Relaxed surfaces of CuNi2O4 (Fd-3m)

Miller indices refer to the conventional cell with roughly a = 8.3 Å. A slab's termination, or an adsorbate's site, needn't be the most stable one. Unless it was free, the lattice is the bulk crystal's, which may come from another functional.

A (100) slab (6 Cu, 12 Ni and 24 O atoms, net moment 5.3 μB), relaxed in RPBE with the first 21 atoms held:
42
Lattice="5.8617 0 0 0 5.8617 0 0 0 25.6512" pbc="T T F"
O 0.261 0 5.893
O 2.67 0 5.893
Ni 1.465 1.449 6.045
Ni 1.465 4.412 6.045
O 0.234 2.931 6.135
O 2.697 2.931 6.135
Cu 4.396 0 6.666
Ni 0.003 2.931 8.029
Ni 2.928 2.931 8.029
O 4.396 1.631 8.099
O 1.465 1.665 8.071
O 1.465 4.196 8.071
O 4.396 4.231 8.099
Cu 1.465 0 9.096
O 3.09 2.931 9.965
O 5.702 2.931 9.965
Ni 4.396 1.465 10.078
Ni 4.396 4.396 10.078
O 3.09 0 10.19
O 5.702 0 10.19
Cu 1.465 2.931 11.114
O 4.396 1.297 12.035
O 4.396 4.565 12.035
Ni 0 0 12.149
Ni 2.93 0 12.149
O 1.465 1.282 12.208
O 1.465 4.58 12.208
Cu 4.396 2.931 13.175
O 0.166 0 14.114
O 2.765 0 14.114
Ni 1.465 1.477 14.214
Ni 1.465 4.385 14.214
O 0.19 2.931 14.259
O 2.741 2.931 14.259
Cu 4.396 0 15.515
O 1.465 1.733 16.321
Ni 2.989 2.931 16.301
Ni 5.803 2.931 16.301
O 1.465 4.129 16.321
O 4.396 1.706 16.43
O 4.396 4.156 16.43
Cu 1.465 0 16.767

A (100) slab (6 Cu, 12 Ni and 24 O atoms, net moment 6.2 μB), relaxed in RPBE with the first 21 atoms held:
42
Lattice="5.8617 0 0 0 5.8617 0 0 0 25.6512" pbc="T T F"
Cu 1.465 0 6.383
O 4.396 1.702 6.706
O 4.396 4.159 6.706
O 1.465 1.73 6.849
Ni 2.992 2.931 6.848
Ni 5.8 2.931 6.848
O 1.465 4.132 6.849
Cu 4.396 0 7.645
Ni 1.465 1.477 8.92
O 0.188 2.931 8.882
O 2.743 2.931 8.882
Ni 1.465 4.384 8.92
O 0.166 0 9.007
O 2.765 0 9.007
Cu 4.396 2.931 9.965
O 1.465 1.306 10.888
O 1.465 4.556 10.888
Ni 0 0 11.001
Ni 2.931 0 11.001
O 4.396 1.306 11.114
O 4.396 4.556 11.114
Cu 1.465 2.931 12.026
O 3.117 0 12.963
O 5.676 0 12.963
Ni 4.396 1.462 13.083
Ni 4.396 4.399 13.083
O 3.119 2.931 13.172
O 5.674 2.931 13.172
Cu 1.465 0 14.038
O 4.396 1.63 15.056
O 1.465 1.667 15.06
Ni 0.002 2.931 15.114
Ni 2.929 2.931 15.114
O 1.465 4.195 15.06
O 4.396 4.232 15.056
Cu 4.396 0 16.487
O 0.236 2.931 17.004
O 2.695 2.931 17.004
Ni 1.465 1.449 17.094
Ni 1.465 4.412 17.094
O 0.263 0 17.248
O 2.668 0 17.248

A (100) slab with H2O added as an adsorbate (12 Cu, 2 H, 24 Ni and 49 O atoms, net moment 6.2 μB), relaxed in RPBE with the first 42 atoms held:
87
Lattice="5.8617 5.8617 0 -5.8617 5.8617 0 0 0 25.6512" pbc="T T F"
O -5.6 5.862 5.893
O -3.192 5.862 5.893
O 0.261 5.862 5.893
O 2.67 5.862 5.893
Ni -4.396 4.412 6.045
Ni 1.465 4.412 6.045
Ni -4.396 7.311 6.045
Ni 1.465 7.311 6.045
O 0.234 2.931 6.135
O 2.697 2.931 6.135
O 0.234 8.793 6.135
O 2.697 8.793 6.135
Cu -1.465 5.862 6.666
Cu 4.396 5.862 6.666
Ni 0.003 2.931 8.029
Ni 2.928 2.931 8.029
Ni 0.003 8.793 8.029
Ni 2.928 8.793 8.029
O -1.465 1.631 8.099
O 1.465 1.665 8.071
O -1.465 4.231 8.099
O 1.465 4.196 8.071
O -1.465 7.493 8.099
O 1.465 7.527 8.071
O -1.465 10.093 8.099
O 1.465 10.058 8.071
Cu -4.396 5.862 9.096
Cu 1.465 5.862 9.096
O -2.771 2.931 9.965
O -0.16 2.931 9.965
O -2.771 8.793 9.965
O -0.16 8.793 9.965
Ni -1.465 1.465 10.078
Ni -1.465 4.396 10.078
Ni 4.396 4.396 10.078
Ni -1.465 7.327 10.078
O -2.771 5.862 10.19
O -0.16 5.862 10.19
O 3.09 5.862 10.19
O 5.702 5.862 10.19
Cu 1.465 2.931 11.114
Cu 1.465 8.793 11.114
O -1.47 4.571 12.046
O 4.4 4.572 12.045
O -1.455 7.165 12.033
O 4.381 7.167 12.03
Ni -0.003 5.868 12.14
Ni 2.933 5.868 12.136
O 1.465 7.131 12.145
O 1.466 4.572 12.241
Ni -2.926 5.854 12.196
Ni -0.001 11.715 12.188
O -4.388 4.532 12.333
O -4.393 7.135 12.294
Cu -1.52 2.925 13.18
Cu -1.43 8.789 13.178
O 0.165 5.887 14.096
O 2.767 5.89 14.095
Ni 1.462 1.481 14.225
O 0.181 2.939 14.195
O 2.735 2.945 14.204
Ni 1.459 4.4 14.166
O -5.695 5.867 14.199
O -3.103 5.87 14.225
Ni 1.461 7.332 14.198
O 0.2 8.759 14.338
Ni 1.466 10.247 14.282
O 2.723 8.756 14.353
Cu 4.378 5.916 15.434
Cu -1.51 5.93 15.562
O 1.452 4.247 16.129
O 1.447 1.752 16.192
Ni -0.067 2.993 16.244
Ni 2.975 2.984 16.261
O 1.448 10.104 16.256
Ni -2.914 2.984 16.428
O -1.472 4.194 16.403
Ni -0.046 8.838 16.392
O -1.488 10.069 16.421
O -1.494 7.62 16.502
O -1.459 1.734 16.554
Cu 1.444 5.994 16.675
Cu -4.669 5.924 17.034
O 1.45 7.767 16.958
H -0.83 0.99 18.008
O -0.211 0.452 18.592
H 5.161 5.486 18.745

A (100) slab with H2O added as an adsorbate (12 Cu, 2 H, 24 Ni and 49 O atoms, net moment 6.2 μB), relaxed in RPBE with the first 42 atoms held:
87
Lattice="5.8617 5.8617 0 -5.8617 5.8617 0 0 0 25.6512" pbc="T T F"
O -5.6 5.862 5.893
O -3.192 5.862 5.893
O 0.261 5.862 5.893
O 2.67 5.862 5.893
Ni -4.396 4.412 6.045
Ni 1.465 4.412 6.045
Ni -4.396 7.311 6.045
Ni 1.465 7.311 6.045
O 0.234 2.931 6.135
O 2.697 2.931 6.135
O 0.234 8.793 6.135
O 2.697 8.793 6.135
Cu -1.465 5.862 6.666
Cu 4.396 5.862 6.666
Ni 0.003 2.931 8.029
Ni 2.928 2.931 8.029
Ni 0.003 8.793 8.029
Ni 2.928 8.793 8.029
O -1.465 1.631 8.099
O 1.465 1.665 8.071
O -1.465 4.231 8.099
O 1.465 4.196 8.071
O -1.465 7.493 8.099
O 1.465 7.527 8.071
O -1.465 10.093 8.099
O 1.465 10.058 8.071
Cu -4.396 5.862 9.096
Cu 1.465 5.862 9.096
O -2.771 2.931 9.965
O -0.16 2.931 9.965
O -2.771 8.793 9.965
O -0.16 8.793 9.965
Ni -1.465 1.465 10.078
Ni -1.465 4.396 10.078
Ni 4.396 4.396 10.078
Ni -1.465 7.327 10.078
O -2.771 5.862 10.19
O -0.16 5.862 10.19
O 3.09 5.862 10.19
O 5.702 5.862 10.19
Cu 1.465 2.931 11.114
Cu 1.465 8.793 11.114
O -1.47 4.573 12.046
O 4.4 4.573 12.046
O -1.453 7.166 12.03
O 4.384 7.166 12.03
Ni -0.003 5.867 12.14
Ni 2.934 5.867 12.14
O 1.465 7.129 12.142
O 1.465 4.571 12.243
Ni -2.928 5.855 12.196
Ni -0.003 11.717 12.196
O -4.396 4.534 12.337
O -4.396 7.136 12.295
Cu -1.504 2.926 13.176
Cu -1.426 8.788 13.176
O 0.166 5.888 14.097
O 2.765 5.888 14.097
Ni 1.465 1.487 14.229
O 0.189 2.946 14.206
O 2.742 2.946 14.206
Ni 1.465 4.405 14.171
O -5.69 5.871 14.223
O -3.103 5.871 14.223
Ni 1.465 7.329 14.192
O 0.204 8.752 14.334
O 2.727 8.752 14.334
Ni 1.465 10.243 14.274
Cu -1.501 5.941 15.547
Cu 4.432 5.941 15.547
O 1.465 4.255 16.137
O 1.465 1.777 16.213
O 1.465 10.084 16.24
Ni -0.064 3 16.261
Ni 2.995 3 16.261
Ni -2.899 2.973 16.4
O -1.47 4.208 16.413
Ni -0.032 8.834 16.4
O -1.461 10.069 16.413
O -1.447 1.762 16.517
O -1.484 7.624 16.517
Cu 1.465 6 16.682
Cu -4.396 5.951 16.958
O 1.465 7.767 16.987
O -4.396 5.506 19.206
H -3.628 4.933 19.373
H 0.697 10.795 19.373

A (100) slab with H2O added as an adsorbate (12 Cu, 2 H, 24 Ni and 49 O atoms, net moment 12.3 μB), relaxed in RPBE with the first 42 atoms held:
87
Lattice="5.8617 5.8617 0 -5.8617 5.8617 0 0 0 25.6512" pbc="T T F"
Cu -4.396 5.862 6.383
Cu 1.465 5.862 6.383
O -1.465 1.702 6.706
O -1.465 4.159 6.706
O -1.465 7.564 6.706
O -1.465 10.021 6.706
O 1.465 1.73 6.849
Ni -2.869 2.931 6.848
Ni -0.062 2.931 6.848
O 1.465 4.132 6.849
O 1.465 7.591 6.849
Ni -2.869 8.793 6.848
Ni -0.062 8.793 6.848
O 1.465 9.994 6.849
Cu -1.465 5.862 7.645
Cu 4.396 5.862 7.645
Ni 1.465 1.477 8.92
O 0.188 2.931 8.882
O 2.743 2.931 8.882
Ni 1.465 4.384 8.92
Ni 1.465 7.339 8.92
O 0.188 8.793 8.882
O 2.743 8.793 8.882
Ni 1.465 10.246 8.92
O -5.695 5.862 9.007
O -3.097 5.862 9.007
O 0.166 5.862 9.007
O 2.765 5.862 9.007
Cu -1.465 2.931 9.965
Cu -1.465 8.793 9.965
O -4.396 4.556 10.888
O 1.465 4.556 10.888
O -4.396 7.168 10.888
O 1.465 7.168 10.888
Ni 0 0 11.001
Ni -2.931 5.862 11.001
Ni 0 5.862 11.001
Ni 2.931 5.862 11.001
O -1.465 4.556 11.114
O 4.396 4.556 11.114
O -1.465 7.168 11.114
O 4.396 7.168 11.114
Cu 1.465 2.93 12.026
Cu 1.465 8.792 12.027
O -2.749 5.864 12.963
O -0.186 5.864 12.961
O 3.117 5.864 12.961
O 5.679 5.864 12.963
Ni -1.463 4.398 13.083
Ni 4.394 4.398 13.083
Ni -1.468 7.323 13.084
Ni 4.399 7.323 13.084
O -2.741 2.927 13.171
O -0.181 2.923 13.179
O -2.75 8.785 13.179
O -0.19 8.789 13.171
Cu 1.465 5.864 14.034
Cu -4.396 5.883 14.05
O -1.464 1.631 15.06
O 1.465 1.659 15.111
Ni -2.932 2.934 15.111
Ni 0.005 2.932 15.12
Ni 2.925 2.932 15.12
O -1.463 4.233 15.054
O 1.465 4.199 15.059
O -1.467 7.493 15.06
O 1.465 7.533 15.058
Ni 0.001 8.796 15.111
O -1.468 10.095 15.054
O 1.465 10.062 15.053
Cu -1.465 5.864 16.463
Cu 4.396 5.864 16.463
O 0.228 2.961 17.005
O 2.703 2.961 17.005
O 0.235 8.801 17.001
O 2.696 8.801 17.001
Ni -4.396 4.419 17.084
Ni 1.465 4.431 17.094
Ni 1.465 7.322 17.091
Ni 1.465 1.478 17.163
O -5.611 5.852 17.273
O -3.181 5.852 17.273
O 0.26 5.876 17.253
O 2.671 5.876 17.253
O 1.465 1.547 19.448
H 0.697 0.963 19.581
H -3.628 6.825 19.581

A (100) slab with NH3 added as an adsorbate (12 Cu, 3 H, 1 N, 24 Ni and 48 O atoms, net moment 6.2 μB), relaxed in RPBE with the first 42 atoms held:
88
Lattice="5.8617 5.8617 0 -5.8617 5.8617 0 0 0 25.6512" pbc="T T F"
O -5.6 5.862 5.893
O -3.192 5.862 5.893
O 0.261 5.862 5.893
O 2.67 5.862 5.893
Ni -4.396 4.412 6.045
Ni 1.465 4.412 6.045
Ni -4.396 7.311 6.045
Ni 1.465 7.311 6.045
O 0.234 2.931 6.135
O 2.697 2.931 6.135
O 0.234 8.793 6.135
O 2.697 8.793 6.135
Cu -1.465 5.862 6.666
Cu 4.396 5.862 6.666
Ni 0.003 2.931 8.029
Ni 2.928 2.931 8.029
Ni 0.003 8.793 8.029
Ni 2.928 8.793 8.029
O -1.465 1.631 8.099
O 1.465 1.665 8.071
O -1.465 4.231 8.099
O 1.465 4.196 8.071
O -1.465 7.493 8.099
O 1.465 7.527 8.071
O -1.465 10.093 8.099
O 1.465 10.058 8.071
Cu -4.396 5.862 9.096
Cu 1.465 5.862 9.096
O -2.771 2.931 9.965
O -0.16 2.931 9.965
O -2.771 8.793 9.965
O -0.16 8.793 9.965
Ni -1.465 1.465 10.078
Ni -1.465 4.396 10.078
Ni 4.396 4.396 10.078
Ni -1.465 7.327 10.078
O -2.771 5.862 10.19
O -0.16 5.862 10.19
O 3.09 5.862 10.19
O 5.702 5.862 10.19
Cu 1.465 2.931 11.114
Cu 1.465 8.793 11.114
O -1.451 4.557 12.031
O 4.386 4.559 12.032
O -1.467 7.151 12.045
O 4.4 7.152 12.045
O 1.465 4.594 12.145
Ni -0.002 5.856 12.139
Ni 2.933 5.857 12.14
Ni -0.004 0.007 12.195
Ni -2.928 5.868 12.189
O 1.464 7.153 12.245
O -4.399 4.586 12.292
O -4.4 7.187 12.331
Cu -1.42 2.936 13.177
Cu -1.494 8.797 13.173
O 0.165 5.834 14.1
O 2.766 5.837 14.099
Ni 1.471 4.387 14.192
O -5.69 5.853 14.217
O -3.096 5.854 14.2
Ni 1.467 7.326 14.173
O 0.192 8.787 14.213
O 2.745 8.786 14.2
Ni 1.467 10.249 14.228
Ni 1.47 1.47 14.276
O 0.212 2.959 14.338
O 2.734 2.959 14.326
Cu -1.443 5.774 15.484
Cu 4.416 5.783 15.54
O 1.473 7.486 16.144
O 1.488 1.59 16.228
Ni -2.859 2.875 16.244
O 1.482 9.997 16.193
Ni -0.05 8.747 16.268
O -1.464 1.652 16.404
Ni -0.017 2.859 16.399
O -1.442 7.506 16.449
Ni -2.895 8.738 16.378
O -1.46 4.1 16.523
O -1.451 9.962 16.509
Cu 1.476 5.728 16.667
O 1.475 3.949 16.945
Cu -4.044 5.736 17.141
H -2.142 6.704 18.347
N -2.919 6.177 18.774
H -2.517 5.352 19.222
H -3.338 6.761 19.5

A (100) slab with NH3 added as an adsorbate (12 Cu, 3 H, 1 N, 24 Ni and 48 O atoms, net moment 11.6 μB), relaxed in RPBE with the first 42 atoms held:
88
Lattice="5.8617 5.8617 0 -5.8617 5.8617 0 0 0 25.6512" pbc="T T F"
Cu -4.396 5.862 6.383
Cu 1.465 5.862 6.383
O -1.465 1.702 6.706
O -1.465 4.159 6.706
O -1.465 7.564 6.706
O -1.465 10.021 6.706
O 1.465 1.73 6.849
Ni -2.869 2.931 6.848
Ni -0.062 2.931 6.848
O 1.465 4.132 6.849
O 1.465 7.591 6.849
Ni -2.869 8.793 6.848
Ni -0.062 8.793 6.848
O 1.465 9.994 6.849
Cu -1.465 5.862 7.645
Cu 4.396 5.862 7.645
Ni 1.465 1.477 8.92
O 0.188 2.931 8.882
O 2.743 2.931 8.882
Ni 1.465 4.384 8.92
Ni 1.465 7.339 8.92
O 0.188 8.793 8.882
O 2.743 8.793 8.882
Ni 1.465 10.246 8.92
O -5.695 5.862 9.007
O -3.097 5.862 9.007
O 0.166 5.862 9.007
O 2.765 5.862 9.007
Cu -1.465 2.931 9.965
Cu -1.465 8.793 9.965
O -4.396 4.556 10.888
O 1.465 4.556 10.888
O -4.396 7.168 10.888
O 1.465 7.168 10.888
Ni 0 0 11.001
Ni -2.931 5.862 11.001
Ni 0 5.862 11.001
Ni 2.931 5.862 11.001
O -1.465 4.556 11.114
O 4.396 4.556 11.114
O -1.465 7.168 11.114
O 4.396 7.168 11.114
Cu 1.465 2.927 12.033
Cu 1.466 8.791 12.028
O -2.763 5.879 12.956
O -0.189 5.864 12.963
O 3.12 5.864 12.963
O 5.693 5.878 12.956
Ni -1.462 4.393 13.088
Ni 4.393 4.393 13.088
Ni -1.472 7.319 13.086
Ni 4.403 7.318 13.086
O -2.737 2.919 13.174
O -0.164 2.896 13.204
O -2.767 8.758 13.204
O -0.194 8.781 13.174
Cu 1.465 5.854 14.034
Cu -4.396 5.886 14.057
O 1.466 10.05 15.043
O -1.47 1.625 15.069
Ni -0.003 2.927 15.138
O -1.462 4.226 15.064
O 1.466 4.186 15.059
O -1.461 7.487 15.069
O 1.466 7.523 15.062
Ni -2.927 8.789 15.137
Ni 0.002 8.788 15.111
Ni 2.929 8.788 15.111
O -1.469 10.088 15.064
O 1.466 1.615 15.233
Cu -1.456 5.857 16.421
Cu 4.387 5.857 16.422
O 0.223 2.982 17.031
O 2.709 2.983 17.03
O 0.234 8.803 17.005
O 2.696 8.803 17.005
Ni -4.397 4.421 17.069
Ni 1.465 4.45 17.093
Ni 1.465 7.329 17.099
Ni 1.466 1.483 17.158
O -3.174 5.842 17.249
O -5.618 5.842 17.25
O 0.256 5.882 17.276
O 2.675 5.882 17.276
N 1.471 1.569 19.148
H 0.607 2.006 19.472
H -4.325 6.479 19.512
H -3.583 7.974 19.459

A (100) slab with NH3 added as an adsorbate (12 Cu, 3 H, 1 N, 24 Ni and 48 O atoms, net moment 6.2 μB), relaxed in RPBE with the first 42 atoms held:
88
Lattice="5.8617 5.8617 0 -5.8617 5.8617 0 0 0 25.6512" pbc="T T F"
O -5.6 5.862 5.893
O -3.192 5.862 5.893
O 0.261 5.862 5.893
O 2.67 5.862 5.893
Ni -4.396 4.412 6.045
Ni 1.465 4.412 6.045
Ni -4.396 7.311 6.045
Ni 1.465 7.311 6.045
O 0.234 2.931 6.135
O 2.697 2.931 6.135
O 0.234 8.793 6.135
O 2.697 8.793 6.135
Cu -1.465 5.862 6.666
Cu 4.396 5.862 6.666
Ni 0.003 2.931 8.029
Ni 2.928 2.931 8.029
Ni 0.003 8.793 8.029
Ni 2.928 8.793 8.029
O -1.465 1.631 8.099
O 1.465 1.665 8.071
O -1.465 4.231 8.099
O 1.465 4.196 8.071
O -1.465 7.493 8.099
O 1.465 7.527 8.071
O -1.465 10.093 8.099
O 1.465 10.058 8.071
Cu -4.396 5.862 9.096
Cu 1.465 5.862 9.096
O -2.771 2.931 9.965
O -0.16 2.931 9.965
O -2.771 8.793 9.965
O -0.16 8.793 9.965
Ni -1.465 1.465 10.078
Ni -1.465 4.396 10.078
Ni 4.396 4.396 10.078
Ni -1.465 7.327 10.078
O -2.771 5.862 10.19
O -0.16 5.862 10.19
O 3.09 5.862 10.19
O 5.702 5.862 10.19
Cu 1.465 2.931 11.114
Cu 1.465 8.793 11.114
O -1.469 4.572 12.045
O 4.4 4.572 12.045
O -1.453 7.165 12.031
O 4.384 7.165 12.031
Ni -0.002 5.867 12.14
Ni 2.933 5.867 12.14
O 1.465 7.131 12.146
O 1.465 4.572 12.242
Ni -2.927 5.853 12.194
Ni -0.004 11.715 12.194
O -4.396 4.533 12.331
O -4.396 7.133 12.294
Cu -1.509 2.926 13.175
Cu -1.422 8.788 13.175
O 0.165 5.887 14.1
O 2.766 5.887 14.1
Ni 1.465 1.477 14.222
O 0.191 2.939 14.194
O 2.74 2.939 14.194
Ni 1.465 4.399 14.167
O -5.692 5.867 14.216
O -3.101 5.867 14.216
Ni 1.465 7.333 14.196
O 0.204 8.759 14.34
O 2.727 8.759 14.34
Ni 1.465 10.25 14.279
Cu -1.481 5.927 15.537
Cu 4.411 5.927 15.537
O 1.465 4.235 16.134
O 1.465 1.725 16.172
Ni -0.057 2.976 16.246
Ni -2.874 8.837 16.246
O 1.465 10.109 16.24
Ni -2.896 2.977 16.401
O -1.452 4.196 16.419
Ni -0.035 8.839 16.401
O -1.478 10.057 16.419
O -1.446 1.749 16.528
O -1.485 7.611 16.528
Cu 1.465 5.989 16.67
O 1.465 7.764 16.965
Cu -4.396 5.892 17.134
N -4.396 6.442 19.108
H 0.64 1.153 19.304
H -3.571 7.015 19.304
H -4.396 5.668 19.775
